Relaxed structures from a DFT study of the reaction Si-O + HBr → Si-Br + H-O of one molecule with one Si-O bond in organosilicate glass (SiCOH) with one methyl group to each Si (modelled as Si22C22O33H66)

They can include metastable forms, forms that only their symmetry keeps from distorting, and reference structures, such as a clean host or a free molecule. Many lattices were held, and may come from another functional. Learned potentials proposed many of the starting structures, and made any amorphous part.

A cell of the film after the gas was taken out (22 C, 66 H, 33 O and 22 Si atoms), relaxed in r2SCAN+rVV10:
143
Lattice="11.9226 0.101 -0.072 0.0994 11.7058 -0.0318 -0.0716 -0.0326 11.9666" pbc="T T T"
O 4.58 4.737 0.002
O 2.198 3.625 0.13
O 0.759 1.4 0.233
O 6.149 0.206 0.369
Si 4.566 0.584 0.449
O 4.411 2.187 0.489
Si 3.692 3.619 0.78
Si 10.07 10.582 0.821
O 7.006 4.585 1.068
H 2.932 8.684 1.122
O 8.454 10.617 1.055
O 10.556 0.343 1.213
H 4.516 7.895 1.176
H 3.05 6.94 1.405
Si 11.787 1.355 1.513
H 8.045 7.439 1.491
H 8.41 2.017 1.555
H 0.209 5.579 1.587
C 3.516 7.906 1.625
Si 7.276 11.597 1.586
H 10.427 8.305 1.722
H 11.93 9.23 1.656
O 11.155 2.812 1.837
O 4.066 11.654 1.785
C 10.859 9.297 1.88
C 7.837 1.463 2.304
O 9.313 4.606 2.308
Si 7.789 5.154 2.367
C 7.751 6.993 2.444
H 7.023 2.114 2.64
C 3.66 3.959 2.587
C 0.079 5.322 2.644
H 6.741 7.341 2.678
O 6.376 10.818 2.718
Si 10.767 4.074 2.775
H 3.294 4.967 2.804
H 1.361 11.333 2.769
H 10.748 9.543 2.942
C 0.878 0.635 2.991
H 4.679 3.899 2.985
H 1.053 5.022 3.039
H 3.033 3.244 3.131
H 11.682 6.326 3.103
Si 4.822 11.135 3.146
H 1.744 1.282 3.163
H 8.499 1.283 3.159
H 8.419 7.376 3.225
Si 3.616 8.258 3.435
O 7.042 4.488 3.661
O 4.077 9.812 3.67
H 0.283 0.616 3.909
H 1.203 8.556 3.886
O 4.777 7.308 4.097
H 5.114 1.652 4.161
O 10.73 3.545 4.32
H 1.772 6.968 4.435
C 2.034 8.028 4.365
C 4.661 0.713 4.495
H 3.628 0.925 4.792
H 11.499 7.575 5.173
Si 7.186 4.769 5.261
H 5.202 0.378 5.386
H 9.748 7.326 5.395
H 2.128 8.412 5.389
O 8.755 4.691 5.647
O 6.731 6.298 5.559
Si 5.367 7.173 5.609
H 6.335 9.414 5.62
Si 10.131 3.846 5.803
H 5.146 3.567 5.934
C 10.689 7.558 5.906
H 0.152 11.367 6.048
H 9.245 1.572 6.107
H 6.577 2.529 6.079
C 6.202 3.548 6.221
H 1.909 11.246 6.186
H 10.606 8.558 6.342
C 5.745 8.827 6.333
O 4.246 6.345 6.458
O 11.154 4.81 6.626
H 4.828 9.386 6.553
C 9.826 2.275 6.714
C 1.001 11.568 6.709
H 0.966 0.945 6.893
H 10.751 1.775 7.012
Si 10.979 6.314 7.234
H 6.27 3.787 7.287
H 6.332 8.727 7.251
H 3.729 1.203 7.558
H 9.255 2.484 7.625
H 2.233 4.372 7.834
Si 3.905 6.151 8.037
O 0.975 9.055 7.972
H 3.853 3.688 8.064
H 4.804 11.561 8.136
O 0.41 6.503 8.166
H 8.281 11.333 8.214
O 9.709 6.314 8.262
Si 0.83 10.639 8.29
C 3.183 4.498 8.364
C 4.201 0.785 8.453
O 2.889 7.336 8.483
H 4.971 1.49 8.785
Si 1.336 7.689 8.78
O 5.292 6.358 8.863
O 11.304 11.021 8.908
O 9.903 8.798 9.081
O 7.586 7.572 9.233
O 2.012 11.032 9.334
C 8.5 11.305 9.286
H 2.989 4.384 9.436
Si 9.187 7.361 9.389
H 5.168 9.476 9.407
H 5.969 3.681 9.524
Si 10.022 10.328 9.632
H 8.513 0.632 9.667
H 11.156 2.888 9.73
Si 2.964 0.485 9.786
H 0.175 4.287 9.794
H 7.635 10.875 9.802
Si 6.135 7.279 9.904
H 7.66 3.895 10.01
O 2.152 1.861 10.088
C 5.29 8.857 10.302
C 11.743 3.569 10.357
C 6.654 3.656 10.376
C 1.138 7.894 10.599
H 4.292 8.68 10.714
H 6.669 2.637 10.78
H 0.136 8.217 10.891
H 1.843 8.659 10.942
H 5.859 9.438 11.036
H 11.076 3.986 11.119
C 9.622 6.738 11.068
H 1.374 6.961 11.125
O 3.809 11.671 11.108
Si 1.209 2.561 11.216
H 10.698 6.564 11.154
O 10.296 10.224 11.231
H 9.111 5.795 11.288
O 6.371 6.396 11.254
Si 6.108 4.847 11.674
H 9.33 7.461 11.834

A cell of the film with the gas or its products, at a minimum along the reaction's path (1 Br, 22 C, 67 H, 33 O and 22 Si atoms), relaxed in r2SCAN+rVV10:
145
Lattice="11.7805 -0.0868 0.4694 -0.0951 12.0112 -0.5051 0.4679 -0.5009 11.1745" pbc="T T T"
O 0.983 10.728 0.354
H 11.033 1.133 0.63
Si 2.703 5.706 0.624
Si 2.586 10.819 0.644
C 10.533 0.16 0.658
H 2.771 1.244 0.944
H 10.354 3.424 1.045
H 9.484 4.959 1.042
O 2.903 7.262 1.031
H 8.11 7.317 1.112
O 7.299 2.724 1.2
C 9.045 7.858 1.293
H 5.751 8.251 1.309
H 4.3 0.582 1.494
C 3.216 0.504 1.614
H 10.146 -0.001 1.669
H 6.834 0.255 1.719
C 9.767 4.107 1.668
H 8.79 8.805 1.771
O 2.952 9.778 1.834
H 2.61 3.587 1.907
H 9.651 7.261 1.979
C 2.741 4.648 2.134
H 0.939 1.667 2.195
Si 3.448 8.269 2.208
C 5.289 8.129 2.291
Si 8.261 3.307 2.387
H 10.431 4.489 2.451
H 6.089 11.203 2.497
H 2.962 0.763 2.646
H 3.729 4.756 2.601
H 5.556 7.137 2.677
C 6.607 0.176 2.782
H 7.069 5.41 2.846
H 11.011 1.967 2.911
C 0.231 2.165 2.861
H 0.47 3.23 2.891
H 1.988 4.938 2.873
H 11.207 9.104 2.948
H 5.84 0.93 2.992
H 5.728 8.872 2.965
O 8.693 2.017 3.306
C 7.296 4.504 3.421
O 9.126 11.491 3.367
Si 8.05 0.615 3.821
H 6.354 4.068 3.769
H 1.63 7.823 3.836
C 2.724 7.811 3.846
H 9.839 8.461 3.884
C 10.699 9.133 3.918
H 3.055 6.809 4.135
H 7.864 4.801 4.311
H 3.362 11.167 4.328
Si 10.233 10.847 4.386
Si 0.229 1.42 4.53
H 3.066 8.502 4.625
H 4.625 0.475 4.721
H 11.389 8.752 4.677
H 7.578 8.853 4.746
O 11.675 -0.261 4.902
H 4.002 4.889 5.081
H 11.927 5.076 5.182
H 6.647 10.284 5.208
O 7.485 0.792 5.335
O 1.669 1.591 5.255
C 3.986 -0.079 5.413
H 1.364 9.954 5.353
H 1.425 4.212 5.5
H 1.51 5.985 5.484
C 0.833 5.131 5.567
C 7.175 9.408 5.602
H 4.54 11.433 5.636
O 10.847 2.038 5.888
O 9.599 10.871 5.894
C 4.335 5.057 6.11
H 5.213 5.712 6.082
H 6.444 8.765 6.098
O 6.114 2.896 6.197
Si 2.814 1.05 6.275
H 7.791 6.512 6.354
C 0.998 9.74 6.361
H 1.094 8.665 6.54
Si 7.184 1.747 6.588
H 3.533 5.576 6.645
Si 8.534 9.966 6.725
O 3.568 2.381 6.817
Si 4.765 3.468 6.927
H 11.711 9.895 6.853
O 8.55 2.406 7.118
Si 10.163 2.425 7.306
H 8.34 5.137 7.323
O 9.365 8.713 7.344
C 8.058 6.192 7.368
O 2.099 0.288 7.529
O 10.5 3.981 7.626
Si 11.65 5.115 7.596
Si 1.865 10.776 7.606
O 6.498 0.859 7.75
O 10.902 6.573 7.684
H 4.947 7.874 7.741
O 3.366 10.22 7.901
H 7.164 6.278 7.993
Si 9.444 7.231 8.003
O 7.965 10.865 7.953
O 0.829 4.975 8.431
H 1.697 7.843 8.404
H 6.448 8.544 8.403
H 10.56 0.289 8.454
O 5.084 3.709 8.502
C 5.392 8.363 8.613
C 10.739 1.346 8.673
H 11.816 1.475 8.831
H 3.129 6.907 8.866
Si 6.966 -0.076 8.991
H 7.752 3.877 8.999
Si 4.52 9.945 9.016
O 1.02 10.813 8.988
O 5.531 11.219 9.008
H 2.274 2.801 9.222
C 2.17 7.296 9.225
H 5.34 7.667 9.457
H 3.194 1.34 9.604
H 10.225 1.584 9.607
O 9.355 7.443 9.633
Si 1.101 5.905 9.749
C 2.982 2.363 9.931
Si 4.548 3.332 9.994
H 9.188 3.712 10.017
C 8.096 3.754 10.026
H 2.378 7.995 10.036
O 7.642 0.858 10.129
H 8.205 8.651 10.178
O 3.848 9.858 10.48
H 7.801 4.656 10.581
O 11.273 8.928 10.712
Si 7.3 2.3 10.83
O 5.682 2.468 10.774
O 4.373 4.752 10.791
O 11.434 6.294 10.766
H 2.482 2.32 10.903
Si 10.433 7.555 10.884
Si 12.076 10.34 10.861
O 1.778 5.051 10.958
Br 7.583 9.668 11.01
H 10.149 -0.311 11.145

A cell of the film with the gas or its products, at a minimum along the reaction's path (1 Br, 22 C, 67 H, 33 O and 22 Si atoms), relaxed in r2SCAN+rVV10:
145
Lattice="11.7805 -0.0868 0.4694 -0.0951 12.0112 -0.5051 0.4679 -0.5009 11.1745" pbc="T T T"
O 1.126 5.654 0.135
O 0.946 11.104 0.06
H 4.814 7.218 0.293
C 10.357 0.293 0.453
H 10.71 1.328 0.454
Si 2.458 10.747 0.523
Si 2.658 5.532 0.679
H 8.121 9.641 0.697
O 3.232 7.019 1.078
C 8.974 9.072 1.078
H 7.419 11.851 1.052
H 3.595 0.955 1.152
O 7.4 2.747 1.226
H 10.347 3.788 1.323
H 9.359 5.251 1.386
H 10.048 0.04 1.472
O 2.344 9.471 1.529
H 8.575 8.236 1.661
H 9.541 9.724 1.744
H 2.629 3.339 1.809
H 4.224 11.816 1.766
C 3.367 0.153 1.863
H 0.828 1.498 1.965
C 9.666 4.366 1.956
C 2.81 4.376 2.106
Si 3.001 8.167 2.249
H 5.324 9.022 2.256
H 6.557 10.957 2.329
H 6.179 0.607 2.399
C 7.027 -0.071 2.532
H 0.372 3.115 2.543
Si 8.184 3.403 2.5
H 3.837 4.43 2.486
C 0.168 2.046 2.643
H 2.783 0.567 2.689
H 10.918 1.791 2.8
H 10.24 4.719 2.821
H 6.693 5.329 2.804
H 2.13 4.605 2.93
H 0.947 7.032 3.045
C 4.646 8.58 2.993
H 11.41 9.164 3.138
O 8.64 2.127 3.427
C 6.999 4.48 3.429
H 5.129 7.677 3.384
O 9.384 11.678 3.436
C 1.86 7.434 3.499
H 6.104 3.92 3.716
Si 8.165 0.617 3.795
H 9.845 8.655 3.792
H 4.538 9.285 3.824
H 2.377 6.614 4.009
C 10.756 9.216 4.015
H 7.448 4.871 4.349
H 1.566 8.153 4.265
H 3.513 11.278 4.271
Si 0.36 1.5 4.38
Si 10.4 10.956 4.489
H 4.801 0.556 4.561
H 7.725 9.277 4.659
H 11.257 8.71 4.844
O 1.88 1.79 4.88
O 11.876 -0.197 5.018
H 4.272 5.122 5.14
O 7.409 0.657 5.241
H 0.854 5.027 5.226
C 4.139 0.078 5.287
H 1.494 10.022 5.306
H 6.584 10.277 5.55
H 4.664 11.654 5.572
C 7.336 9.488 5.662
O 11.073 2.196 5.785
Si 2.917 1.249 6.009
H 6.837 8.584 6.016
O 9.72 11.011 5.978
C 4.711 5.18 6.141
H 5.682 5.677 6.062
O 6.223 2.803 6.195
C 1.245 5.067 6.249
H 1.891 5.946 6.323
H 8.048 6.462 6.301
H 1.851 4.172 6.411
C 1.363 9.732 6.353
Si 7.272 1.621 6.527
H 1.927 8.809 6.529
H 0.303 9.511 6.513
O 3.625 2.565 6.641
H 4.063 5.804 6.763
Si 8.702 10.028 6.789
O 8.689 2.261 6.915
Si 4.925 3.508 6.879
H 4.864 8.504 7.144
O 2.056 0.504 7.171
Si 10.279 2.456 7.175
O 9.573 8.768 7.312
C 8.126 6.315 7.385
O 10.472 4.026 7.546
Si 1.933 11.093 7.458
H 8.29 5.25 7.561
O 10.964 6.599 7.696
O 6.662 0.748 7.754
H 7.174 6.594 7.845
Si 11.618 5.116 7.885
Si 9.535 7.309 8.03
O 3.447 10.808 7.98
O 8.145 10.823 8.1
C 5.142 8.546 8.203
H 10.869 0.349 8.281
H 6.231 8.502 8.278
O 5.17 3.617 8.478
H 1.607 7.741 8.544
C 10.857 1.406 8.556
H 4.751 7.657 8.7
O 0.956 11.268 8.731
H 2.866 6.511 8.809
H 11.868 1.68 8.87
H 8.071 3.691 8.93
Si 4.52 10.102 8.971
Si 7.121 -0.107 9.06
H 2.393 2.366 9.224
O 5.738 11.164 9.178
C 2.098 7.12 9.3
H 10.189 1.52 9.414
O 12.064 4.907 9.449
H 3.536 1.037 9.456
O 9.452 7.507 9.644
C 3.203 1.996 9.861
Si 4.597 3.189 9.938
C 8.317 3.682 9.993
H 2.6 7.78 10.011
H 9.403 3.596 10.089
Si 0.876 6.011 10.115
O 7.754 0.871 10.175
O 11.407 9.181 10.254
H 8.016 4.65 10.409
O 3.83 9.814 10.411
O 4.099 4.569 10.644
Si 12.041 10.65 10.561
O 5.813 2.553 10.803
Si 10.455 7.994 10.836
H 2.785 1.812 10.857
Si 7.427 2.329 10.852
H 9.95 -0.268 10.973
Br 6.637 6.965 11.006
O 11.425 6.75 11.259

A cell of the film with the gas or its products, at a minimum along the reaction's path (1 Br, 22 C, 67 H, 33 O and 22 Si atoms), relaxed in r2SCAN+rVV10:
145
Lattice="11.7805 -0.0868 0.4694 -0.0951 12.0112 -0.5051 0.4679 -0.5009 11.1745" pbc="T T T"
O 0.943 10.601 0.125
O 1.021 5.817 0.19
O 10.659 7.199 0.158
H 11.269 1.369 0.526
H 9.618 4.48 0.529
C 10.77 0.396 0.57
Si 2.497 10.798 0.597
H 7.906 5.592 0.691
Si 2.561 5.826 0.747
Br 8.714 9.673 0.748
H 2.579 1.219 0.775
H 6.927 7.056 0.807
C 7.93 6.645 0.953
O 7.117 2.945 1.075
O 2.978 7.341 1.137
H 10.47 3.168 1.322
H 4.108 0.65 1.424
H 7.119 -0.106 1.531
C 3.023 0.531 1.502
C 9.769 3.989 1.491
H 10.53 0.177 1.614
H 5.682 8.853 1.64
H 2.568 3.651 1.927
O 2.739 9.851 1.892
H 8.184 6.742 2.013
H 0.843 1.846 2.15
H 10.272 4.71 2.146
Si 8.205 3.32 2.243
C 2.752 4.696 2.193
Si 3.339 8.396 2.334
H 6.154 11.075 2.334
C 6.716 0.004 2.542
H 2.717 0.827 2.508
H 5.941 0.776 2.486
C 5.175 8.501 2.545
H 3.786 4.759 2.553
H 5.588 7.52 2.807
C 0.197 2.243 2.932
H 11.185 9.123 2.939
O 8.643 1.96 3.05
H 2.087 4.956 3.022
H 6.832 5.251 3.032
H 10.94 2.056 3.076
H 0.407 3.31 3.051
H 5.425 9.187 3.361
O 9.117 11.567 3.444
C 7.323 4.383 3.48
Si 8.007 0.612 3.695
H 9.663 8.575 3.652
H 1.474 7.813 3.872
C 2.566 7.858 3.927
C 10.583 9.133 3.855
H 6.552 3.776 3.968
H 3.515 11.17 4.096
H 4.666 0.506 4.184
H 2.935 6.865 4.207
H 7.997 4.729 4.272
Si 10.228 10.854 4.394
O 11.598 11.726 4.359
Si 0.331 1.373 4.534
H 11.137 8.612 4.644
H 2.839 8.538 4.742
C 4.212 -0.026 5.021
H 4.204 4.995 4.97
O 7.33 0.952 5.14
H 7.545 8.791 5.052
H 4.918 11.556 5.124
O 1.816 1.449 5.16
H 0.903 4.937 5.342
H 1.419 10.063 5.436
H 6.756 10.326 5.42
H 5.667 5.633 5.736
C 4.693 5.174 5.933
C 7.227 9.445 5.871
O 9.666 10.867 5.939
Si 3.134 1.07 6.022
O 11.066 2.011 6.002
H 8.18 6.562 5.958
O 3.81 2.488 6.42
C 1.226 4.967 6.389
H 6.465 8.914 6.447
O 6.39 3.01 6.494
H 1.9 5.82 6.504
H 4.085 5.889 6.493
C 1.065 10.02 6.471
Si 7.261 1.656 6.582
H 1.788 4.048 6.588
H 0.919 8.972 6.747
Si 4.91 3.592 6.854
Si 8.663 10.007 6.887
C 8.121 6.32 7.025
H 11.865 10.42 6.954
O 8.716 2.028 7.136
H 8.251 5.239 7.13
O 2.726 0.325 7.404
Si 10.283 2.344 7.37
H 7.121 6.578 7.381
O 6.535 0.641 7.63
O 10.415 3.947 7.635
O 9.509 8.782 7.56
Si 2.205 10.929 7.592
O 10.889 6.541 7.671
H 5.316 7.743 7.885
O 3.531 10.036 7.926
Si 11.545 5.069 7.952
Si 9.431 7.201 7.967
O 8.195 10.954 8.128
O 4.812 3.85 8.451
H 1.365 7.766 8.507
H 10.707 0.337 8.696
H 7.555 3.633 8.655
C 10.929 1.403 8.802
H 12.012 1.518 8.913
C 5.443 8.137 8.897
Si 7.012 -0.118 8.993
H 2.689 6.668 8.978
O 5.706 10.999 9.041
O 1.51 11.364 8.999
H 6.516 8.196 9.119
Si 4.629 9.78 9.105
H 1.982 3.101 9.229
H 10.779 9.538 9.229
C 1.839 7.257 9.347
H 2.784 1.539 9.45
O 11.922 4.942 9.539
O 9.146 7.101 9.566
H 5.005 7.409 9.589
H 10.46 1.752 9.728
C 7.784 3.783 9.711
H 8.872 3.861 9.798
O 11.521 9.361 9.826
C 2.683 2.543 9.861
Si 4.279 3.448 9.935
H 7.346 4.746 9.993
H 2.227 8.014 10.03
O 7.458 0.955 10.111
Si 0.489 10.704 10.094
Si 0.676 6.107 10.187
O 3.934 9.803 10.564
Si 7.059 2.421 10.718
O 5.432 2.574 10.695
O 4.052 4.854 10.738
H 2.216 2.468 10.85
Si 9.58 7.133 11.127
H 10.298 -0.032 11.191

A cell of the film after the reaction (1 Br, 22 C, 67 H, 33 O and 22 Si atoms), relaxed in r2SCAN+rVV10:
145
Lattice="11.7805 -0.0868 0.4694 -0.0951 12.0112 -0.5051 0.4679 -0.5009 11.1745" pbc="T T T"
O 0.944 10.612 0.129
O 1.017 5.809 0.183
O 10.658 7.19 0.152
H 11.26 1.374 0.507
H 9.621 4.493 0.549
C 10.767 0.399 0.558
Si 2.498 10.8 0.599
H 7.904 5.59 0.705
Si 2.554 5.828 0.749
Br 8.724 9.669 0.748
H 2.603 1.218 0.759
H 6.928 7.057 0.817
C 7.931 6.645 0.962
H 7.022 11.874 1.041
O 7.121 2.942 1.08
O 2.956 7.346 1.142
H 10.468 3.162 1.314
H 4.126 0.639 1.412
C 3.04 0.532 1.492
C 9.773 3.984 1.502
H 10.525 0.187 1.603
H 5.668 8.849 1.617
H 2.565 3.652 1.927
O 2.734 9.857 1.9
H 8.188 6.746 2.021
H 0.856 1.818 2.151
C 2.744 4.697 2.195
H 10.283 4.69 2.167
Si 8.209 3.312 2.25
Si 3.332 8.4 2.335
H 6.134 11.082 2.361
H 2.738 0.84 2.496
H 5.949 0.78 2.481
C 5.17 8.496 2.526
C 6.712 -0.002 2.554
H 3.778 4.763 2.558
H 5.581 7.512 2.779
C 0.207 2.225 2.926
H 11.18 9.12 2.935
H 0.421 3.292 3.038
H 2.076 4.954 3.022
H 6.846 5.247 3.044
O 8.646 1.949 3.051
H 10.952 2.041 3.063
H 5.434 9.178 3.342
O 9.116 11.555 3.445
C 7.328 4.373 3.489
Si 8.009 0.605 3.702
H 9.672 8.558 3.667
H 1.48 7.844 3.899
C 2.573 7.864 3.936
C 10.589 9.125 3.858
H 6.55 3.768 3.969
H 3.519 11.216 4.062
H 4.655 0.572 4.176
H 2.923 6.861 4.2
H 8.001 4.71 4.287
Si 10.227 10.845 4.398
O 11.596 11.717 4.366
Si 0.319 1.367 4.536
H 11.157 8.61 4.64
H 2.874 8.53 4.752
C 4.208 0.018 5.003
H 4.199 5.002 4.977
O 7.339 0.947 5.149
H 7.534 8.802 5.051
H 4.92 11.596 5.094
O 1.79 1.456 5.192
H 0.887 4.96 5.328
H 1.433 10.064 5.437
H 6.735 10.328 5.441
H 5.666 5.637 5.736
C 4.692 5.182 5.937
C 7.215 9.445 5.879
O 9.661 10.858 5.941
Si 3.125 1.084 6.031
O 11.03 2.009 5.978
H 8.177 6.558 5.96
O 3.788 2.507 6.437
C 1.219 4.982 6.373
O 6.375 3.003 6.489
H 1.89 5.838 6.489
H 4.088 5.9 6.498
H 6.461 8.902 6.454
C 1.072 10.023 6.469
Si 7.253 1.654 6.589
H 1.786 4.064 6.559
H 0.921 8.976 6.745
Si 4.904 3.6 6.86
Si 8.655 10.005 6.891
H 11.874 10.426 6.946
C 8.115 6.315 7.026
H 8.245 5.234 7.13
O 8.703 2.035 7.153
O 2.746 0.317 7.408
Si 10.275 2.345 7.361
H 7.114 6.572 7.38
O 6.527 0.64 7.636
O 10.416 3.946 7.625
O 9.496 8.778 7.566
Si 2.212 10.926 7.595
O 10.882 6.542 7.673
Si 11.543 5.07 7.944
H 5.318 7.737 7.89
O 3.533 10.026 7.932
Si 9.422 7.197 7.971
O 8.191 10.957 8.13
O 4.822 3.861 8.458
H 1.366 7.758 8.499
H 10.711 0.334 8.675
H 7.566 3.633 8.662
C 10.939 1.4 8.782
H 12.024 1.51 8.88
C 5.445 8.129 8.903
Si 7.007 -0.119 8.999
H 2.693 6.669 8.981
O 5.705 10.993 9.048
O 1.517 11.366 9
H 6.517 8.185 9.126
Si 4.63 9.772 9.111
H 1.989 3.108 9.227
H 10.777 9.539 9.24
C 1.837 7.254 9.344
H 2.796 1.547 9.44
O 11.925 4.937 9.53
O 9.138 7.094 9.57
H 5.003 7.401 9.593
H 10.482 1.748 9.713
C 7.794 3.782 9.719
H 8.882 3.856 9.809
O 11.528 9.363 9.824
C 2.69 2.548 9.858
Si 4.283 3.457 9.94
H 7.358 4.745 10.001
H 2.218 8.015 10.026
O 7.453 0.954 10.117
Si 0.492 10.708 10.093
Si 0.676 6.101 10.18
O 3.934 9.792 10.569
Si 7.062 2.422 10.724
O 5.436 2.583 10.702
O 4.054 4.861 10.745
H 2.22 2.466 10.844
Si 9.579 7.127 11.129
H 10.295 -0.038 11.176

A cell of the film after the gas was taken out (22 C, 66 H, 33 O and 22 Si atoms), relaxed in r2SCAN+rVV10:
143
Lattice="11.7805 -0.0868 0.4694 -0.0951 12.0112 -0.5051 0.4679 -0.5009 11.1745" pbc="T T T"
O 1.096 5.56 0.013
O 0.872 10.76 0.267
C 10.479 0.216 0.524
H 10.921 1.216 0.529
Si 2.569 5.669 0.71
H 7.929 9.333 0.708
Si 2.456 10.813 0.65
H 2.846 1.232 0.946
H 5.496 8.946 0.884
H 10.243 3.591 1.113
O 2.822 7.224 1.081
C 8.815 8.809 1.078
H 7.28 11.688 1.077
O 7.225 2.724 1.196
H 9.325 5.096 1.212
H 10.129 -0.001 1.539
H 8.471 7.927 1.627
H 4.228 0.446 1.688
C 3.134 0.467 1.671
H 5.682 7.381 1.68
C 9.624 4.206 1.776
C 5.279 8.393 1.804
H 9.323 9.475 1.779
O 2.726 9.746 1.846
H 2.564 3.55 1.994
H 0.788 1.512 2.079
Si 3.455 8.309 2.128
C 2.722 4.61 2.212
H 6.104 0.588 2.386
Si 8.146 3.299 2.418
H 6.35 10.934 2.394
C 6.898 -0.146 2.551
H 10.265 4.544 2.598
H 3.745 4.707 2.598
H 5.826 8.869 2.625
H 2.785 0.767 2.662
C 0.166 2.049 2.796
H 0.445 3.106 2.778
H 10.907 1.888 2.942
H 6.783 5.286 2.943
H 2.033 4.903 3.01
H 11.292 9.059 3.081
O 8.637 1.99 3.279
O 9.265 11.536 3.43
C 7.087 4.382 3.486
Si 8.095 0.537 3.762
H 6.182 3.851 3.797
C 3.089 7.823 3.875
H 9.805 8.476 3.854
H 2.013 7.7 4.037
C 10.698 9.09 4.002
H 3.58 6.88 4.134
H 3.433 11.205 4.151
H 7.613 4.689 4.396
H 4.685 0.52 4.488
Si 0.285 1.37 4.493
Si 10.3 10.825 4.475
O 11.678 11.686 4.496
H 3.449 8.584 4.577
H 11.289 8.631 4.801
H 7.51 8.875 4.886
O 1.759 1.607 5.127
H 4.088 4.87 5.088
H 0.565 4.973 5.055
C 4.083 -0.039 5.21
O 7.362 0.713 5.208
H 1.389 9.877 5.357
H 6.643 10.345 5.351
H 4.67 11.474 5.401
C 7.156 9.462 5.743
O 10.937 2.017 5.866
H 5.47 5.575 5.946
C 1.053 5.004 6.036
O 9.614 10.89 5.96
Si 2.914 1.05 6.126
H 1.666 4.102 6.132
C 4.526 5.037 6.077
H 1.711 5.878 6.051
O 6.206 2.813 6.317
H 6.426 8.851 6.282
H 7.715 6.562 6.355
C 1.144 9.626 6.394
Si 7.199 1.566 6.564
H 3.844 5.675 6.645
H 1.417 8.58 6.562
O 3.627 2.377 6.731
Si 8.581 9.961 6.812
Si 4.834 3.44 6.935
H 11.839 9.62 6.981
O 8.612 2.105 7.091
Si 10.206 2.327 7.278
H 8.272 5.15 7.262
O 9.417 8.673 7.316
O 2.233 0.236 7.358
C 7.99 6.203 7.353
Si 1.992 10.781 7.548
O 10.389 3.914 7.577
O 6.52 0.616 7.694
O 10.831 6.505 7.652
Si 11.533 5.04 7.796
H 5.18 7.861 7.828
O 3.484 10.231 7.921
H 7.105 6.264 7.992
Si 9.4 7.202 8.005
O 8.086 10.803 8.121
H 10.736 0.255 8.476
O 5.015 3.693 8.529
H 1.488 7.716 8.483
C 10.864 1.325 8.662
H 11.931 1.512 8.823
H 2.857 6.636 8.829
C 5.378 8.261 8.827
H 7.757 3.792 8.94
O 1.148 10.994 8.918
Si 7.013 -0.158 9.038
H 6.462 8.355 8.951
Si 4.547 9.889 9.104
H 2.184 2.789 9.217
O 5.653 11.084 9.162
O 12.108 4.849 9.314
C 1.999 7.157 9.272
H 3.088 1.303 9.531
H 10.333 1.572 9.586
O 9.325 7.397 9.619
H 5.027 7.518 9.552
C 2.894 2.313 9.902
Si 4.442 3.305 10.004
C 8.036 3.743 9.995
Si 0.836 5.945 10.027
H 2.381 7.871 10.005
O 7.604 0.89 10.114
H 9.128 3.7 10.052
O 11.274 9.075 10.317
H 7.714 4.682 10.464
O 3.789 9.848 10.53
Si 12.07 10.447 10.686
Si 7.226 2.316 10.827
O 5.603 2.48 10.792
O 4.164 4.71 10.792
Si 10.336 7.842 10.822
H 2.393 2.237 10.874
H 10.083 -0.277 11.028
O 11.324 6.591 11.169
